Relaxed structures: F-43m CdTe(111)B on Pnma SnSe(100)

4 cells of CdTe(111)B on 4 of SnSe(100), with [1-10] along [001]; the film is strained by +2.9% and −0.2% in the plane and −1.1% along its normal. The learned potential PET-MAD placed the film on the substrate, for up to three pairs of terminations. DFT then relaxed up to 6 Å on each side of the interface, with the rest of the substrate held and the rest of the film rigid, and the same atoms of each slab alone.

The interface (24 Cd, 32 Se, 32 Sn and 24 Te atoms), relaxed in r2SCAN+rVV10:
112
Lattice="0 9.2161 0 -8.2244 -4.6081 0 0 0 56" pbc="T T F"
Sn -5.156 -0.482 6.791
Sn -1.044 -0.482 6.791
Sn -5.156 4.126 6.791
Sn -1.044 4.126 6.791
Se -7.212 -2.338 7.096
Se -7.212 2.27 7.096
Se -3.1 2.27 7.096
Se -3.1 6.878 7.096
Se -5.158 -0.033 9.493
Se -1.046 -0.033 9.493
Se -5.158 4.575 9.493
Se -1.046 4.575 9.493
Sn -7.215 -2.798 9.795
Sn -7.215 1.81 9.795
Sn -3.103 1.81 9.795
Sn -3.103 6.418 9.795
Sn -5.14 -1.739 12.555
Sn -5.14 2.869 12.555
Sn -1.028 2.869 12.555
Sn -1.028 7.477 12.555
Se -7.196 0.089 12.89
Se -3.084 0.089 12.89
Se -7.196 4.697 12.89
Se -3.084 4.697 12.89
Se -5.14 -2.216 15.28
Se -5.14 2.393 15.28
Se -1.028 2.393 15.28
Se -1.028 7.001 15.28
Sn -7.196 0.565 15.615
Sn -3.084 0.565 15.615
Sn -7.196 5.173 15.615
Sn -3.084 5.173 15.615
Sn -5.14 -0.565 18.298
Sn -1.028 -0.565 18.298
Sn -5.14 4.043 18.298
Sn -1.028 4.043 18.298
Se -7.196 -2.393 18.633
Se -7.196 2.215 18.633
Se -3.084 2.216 18.633
Se -3.084 6.824 18.633
Se -5.14 -0.089 21.023
Se -1.028 -0.089 21.023
Se -5.14 4.52 21.023
Se -1.028 4.519 21.023
Sn -7.196 -2.869 21.358
Sn -7.196 1.739 21.358
Sn -3.084 1.739 21.358
Sn -3.084 6.347 21.358
Sn -5.06 2.919 24.008
Sn -1.081 7.53 24.006
Sn -5.127 -1.658 24.153
Sn -1.004 2.948 24.154
Se -3.082 0.153 24.322
Se -7.179 4.687 24.348
Se -3.049 4.75 24.319
Se -7.175 0.2 24.532
Se -5.037 2.591 26.839
Se -1.091 7.195 26.838
Se -5.075 -2.318 26.902
Se -1.043 2.286 26.898
Sn -7.178 1.075 27.142
Sn -7.186 4.853 27.056
Sn -3.139 0.434 27.263
Sn -3.002 5.042 27.264
Cd -7.174 -1.378 28.415
Te -7.18 2.708 30.294
Te -3.075 0.535 30.443
Te -3.066 5.092 30.449
Te -7.18 -1.889 31.039
Cd -0.416 0.243 31.424
Cd -4.544 2.818 31.403
Cd -4.31 -1.794 31.464
Cd -0.401 5.206 31.498
Te -4.502 2.772 34.239
Te -4.479 -1.835 34.292
Te -0.391 0.445 34.26
Te -0.393 5.088 34.31
Cd -5.904 0.467 35.162
Cd -1.792 2.771 35.162
Cd -5.904 5.075 35.162
Cd -1.792 7.379 35.162
Te -5.874 0.468 37.993
Te -1.762 2.772 37.993
Te -5.874 5.076 37.993
Te -1.762 7.38 37.993
Cd -7.275 -1.837 38.889
Cd -3.163 0.467 38.889
Cd -7.275 2.771 38.889
Cd -3.163 5.075 38.889
Te -7.244 -1.836 41.72
Te -3.132 0.468 41.72
Te -7.244 2.772 41.72
Te -3.132 5.076 41.72
Cd -4.534 -1.837 42.617
Cd -0.422 0.467 42.617
Cd -4.534 2.771 42.617
Cd -0.422 5.075 42.617
Te -4.503 -1.836 45.448
Te -0.391 0.468 45.448
Te -4.503 2.772 45.448
Te -0.391 5.076 45.448
Cd -1.792 7.38 46.315
Cd -5.912 0.456 46.369
Cd -1.775 2.772 46.375
Cd -5.912 5.086 46.367
Te -6.075 0.227 49.196
Cd -3.348 0.647 49.204
Cd -7.129 2.777 49.206
Te -1.607 2.781 49.207
Cd -3.352 4.911 49.206
Te -6.078 5.329 49.193
Te -1.828 7.387 49.167

The strained slab of F-43m CdTe(111)B alone (24 Cd and 24 Te atoms), relaxed in r2SCAN+rVV10:
48
Lattice="0 9.2161 0 -8.2244 -4.6081 0 0 0 33.6" pbc="T T F"
Cd -5.834 0.458 6.961
Te -3.047 5.07 7.732
Te -3.197 0.463 7.925
Te -7.129 -1.79 7.986
Te -7.131 2.709 7.983
Cd -0.405 0.463 8.716
Cd -4.343 -2.015 8.971
Cd -4.354 2.946 8.969
Cd -0.532 5.075 8.961
Te -0.384 0.459 11.577
Te -4.487 -1.845 11.769
Te -4.487 2.769 11.768
Te -0.379 5.069 11.768
Cd -5.896 0.463 12.602
Cd -1.784 2.767 12.602
Cd -5.896 5.071 12.602
Cd -1.784 7.375 12.602
Te -5.865 0.464 15.433
Te -1.753 2.768 15.433
Te -5.865 5.072 15.433
Te -1.753 7.376 15.433
Cd -7.267 -1.841 16.33
Cd -3.154 0.463 16.33
Cd -7.267 2.767 16.33
Cd -3.154 5.071 16.33
Te -7.236 -1.84 19.161
Te -3.124 0.464 19.161
Te -7.236 2.768 19.161
Te -3.124 5.072 19.161
Cd -4.525 -1.841 20.057
Cd -0.413 0.463 20.057
Cd -4.525 2.767 20.057
Cd -0.413 5.071 20.057
Te -4.495 -1.84 22.888
Te -0.382 0.464 22.888
Te -4.495 2.768 22.888
Te -0.382 5.072 22.888
Cd -5.903 0.452 23.809
Cd -1.766 2.767 23.816
Cd -5.903 5.082 23.807
Cd -1.784 7.375 23.755
Te -6.067 0.222 26.636
Cd -3.339 0.643 26.645
Cd -7.12 2.773 26.646
Te -1.599 2.777 26.647
Cd -3.343 4.907 26.646
Te -6.07 5.325 26.634
Te -1.82 7.383 26.608

The interface (24 Cd, 32 Se, 32 Sn and 24 Te atoms), relaxed in r2SCAN+rVV10:
112
Lattice="0 9.2161 0 -8.2244 -4.6081 0 0 0 60.48" pbc="T T F"
Sn -5.156 -0.482 7.619
Sn -1.044 -0.482 7.619
Sn -5.156 4.126 7.619
Sn -1.044 4.126 7.619
Se -7.212 -2.338 7.924
Se -7.212 2.27 7.924
Se -3.1 2.27 7.924
Se -3.1 6.878 7.924
Se -5.158 -0.033 10.321
Se -1.046 -0.033 10.321
Se -5.158 4.575 10.321
Se -1.046 4.575 10.321
Sn -7.215 -2.798 10.624
Sn -7.215 1.81 10.624
Sn -3.103 1.81 10.624
Sn -3.103 6.418 10.624
Sn -5.14 -1.739 13.383
Sn -5.14 2.869 13.383
Sn -1.028 2.869 13.383
Sn -1.028 7.477 13.383
Se -7.196 0.089 13.719
Se -3.084 0.089 13.719
Se -7.196 4.697 13.719
Se -3.084 4.697 13.719
Se -5.14 -2.216 16.108
Se -5.14 2.393 16.108
Se -1.028 2.393 16.108
Se -1.028 7.001 16.108
Sn -7.196 0.565 16.444
Sn -3.084 0.565 16.444
Sn -7.196 5.173 16.444
Sn -3.084 5.173 16.444
Sn -5.14 -0.565 19.126
Sn -1.028 -0.565 19.126
Sn -5.14 4.043 19.126
Sn -1.028 4.043 19.126
Se -7.196 -2.393 19.462
Se -7.196 2.215 19.462
Se -3.084 2.216 19.462
Se -3.084 6.824 19.462
Se -5.14 -0.089 21.851
Se -1.028 -0.089 21.851
Se -5.14 4.52 21.851
Se -1.028 4.519 21.851
Sn -7.196 -2.869 22.187
Sn -7.196 1.739 22.187
Sn -3.084 1.739 22.187
Sn -3.084 6.347 22.187
Sn -5.145 -1.788 24.902
Sn -1.016 2.827 24.949
Sn -1.011 7.42 24.905
Sn -5.131 2.81 24.973
Se -3.076 0.05 25.062
Se -7.185 0.062 25.238
Se -7.184 4.66 25.234
Se -3.075 4.663 25.3
Se -5.123 -2.207 27.637
Se -1.017 2.351 27.643
Se -1.028 7.002 27.633
Se -5.123 2.338 27.672
Sn -3.07 0.443 27.766
Sn -7.195 0.51 27.94
Sn -7.179 5.133 27.92
Sn -3.076 5.17 27.965
Te -7.423 -2.316 31.147
Te -7.403 2.435 31.134
Te -3.196 0.033 31.259
Cd -0.518 0.058 32.328
Cd -5.007 -1.746 32.359
Cd -8.132 0.069 32.358
Cd -4.998 1.826 32.351
Te -4.669 -2.294 35.108
Te -0.558 0.03 35.146
Te -4.669 2.356 35.105
Te -0.575 4.639 35.096
Cd -6.071 0.035 36.014
Cd -1.956 2.32 36.001
Cd -6.098 4.641 36.009
Cd -1.955 6.96 36.001
Te -6.112 0.024 38.832
Te -2 2.328 38.832
Te -6.112 4.632 38.832
Te -2 6.936 38.832
Cd -7.513 -2.281 39.729
Cd -3.401 0.023 39.729
Cd -7.513 2.327 39.729
Cd -3.401 4.631 39.729
Te -7.482 -2.28 42.56
Te -3.37 0.024 42.56
Te -7.482 2.328 42.56
Te -3.37 4.632 42.56
Cd -4.772 -2.281 43.456
Cd -0.659 0.023 43.456
Cd -4.772 2.327 43.456
Cd -0.659 4.631 43.456
Te -4.741 -2.28 46.287
Te -0.629 0.024 46.287
Te -4.741 2.328 46.287
Te -0.629 4.632 46.287
Cd -6.142 0.023 47.184
Cd -2.03 2.327 47.184
Cd -6.142 4.631 47.184
Cd -2.03 6.935 47.184
Te -6.152 0.031 49.961
Te -6.153 4.616 49.96
Te -2.062 6.931 49.959
Cd -7.589 2.321 50.111
Te -2.045 2.325 50.542
Cd -7.289 -2.287 51.184
Cd -3.554 -0.174 51.208
Cd -3.556 4.813 51.209
Te -4.794 -2.292 52.872

The strained slab of F-43m CdTe(111)B alone (24 Cd and 24 Te atoms), relaxed in r2SCAN+rVV10:
48
Lattice="0 9.2161 0 -8.2244 -4.6081 0 0 0 35.84" pbc="T T F"
Te -7.41 -2.354 7.067
Te -3.206 0.025 7.09
Te -7.403 2.406 7.066
Cd -0.556 0.027 8.227
Cd -4.986 -1.746 8.26
Cd -8.116 0.028 8.271
Cd -4.981 1.799 8.262
Te -4.675 -2.293 11.014
Te -0.57 0.027 11.049
Te -4.675 2.348 11.014
Te -0.584 4.633 11.005
Cd -6.083 0.03 11.922
Cd -1.962 2.315 11.909
Cd -6.108 4.638 11.909
Cd -1.961 6.957 11.908
Te -6.106 0.026 14.74
Te -1.993 2.33 14.74
Te -6.106 4.634 14.74
Te -1.993 6.938 14.74
Cd -7.507 -2.279 15.636
Cd -3.395 0.025 15.636
Cd -7.507 2.329 15.636
Cd -3.395 4.634 15.636
Te -7.476 -2.278 18.467
Te -3.364 0.026 18.467
Te -7.476 2.33 18.467
Te -3.364 4.634 18.467
Cd -4.766 -2.279 19.364
Cd -0.653 0.025 19.364
Cd -4.766 2.329 19.364
Cd -0.653 4.633 19.364
Te -4.735 -2.278 22.195
Te -0.623 0.026 22.195
Te -4.735 2.33 22.195
Te -0.623 4.634 22.195
Cd -6.136 0.025 23.091
Cd -2.024 2.329 23.091
Cd -6.136 4.633 23.091
Cd -2.024 6.938 23.091
Te -6.146 0.033 25.868
Te -6.147 4.619 25.868
Te -2.055 6.934 25.867
Cd -7.583 2.324 26.018
Te -2.039 2.327 26.45
Cd -7.282 -2.285 27.091
Cd -3.548 -0.172 27.116
Cd -3.55 4.816 27.116
Te -4.788 -2.289 28.78
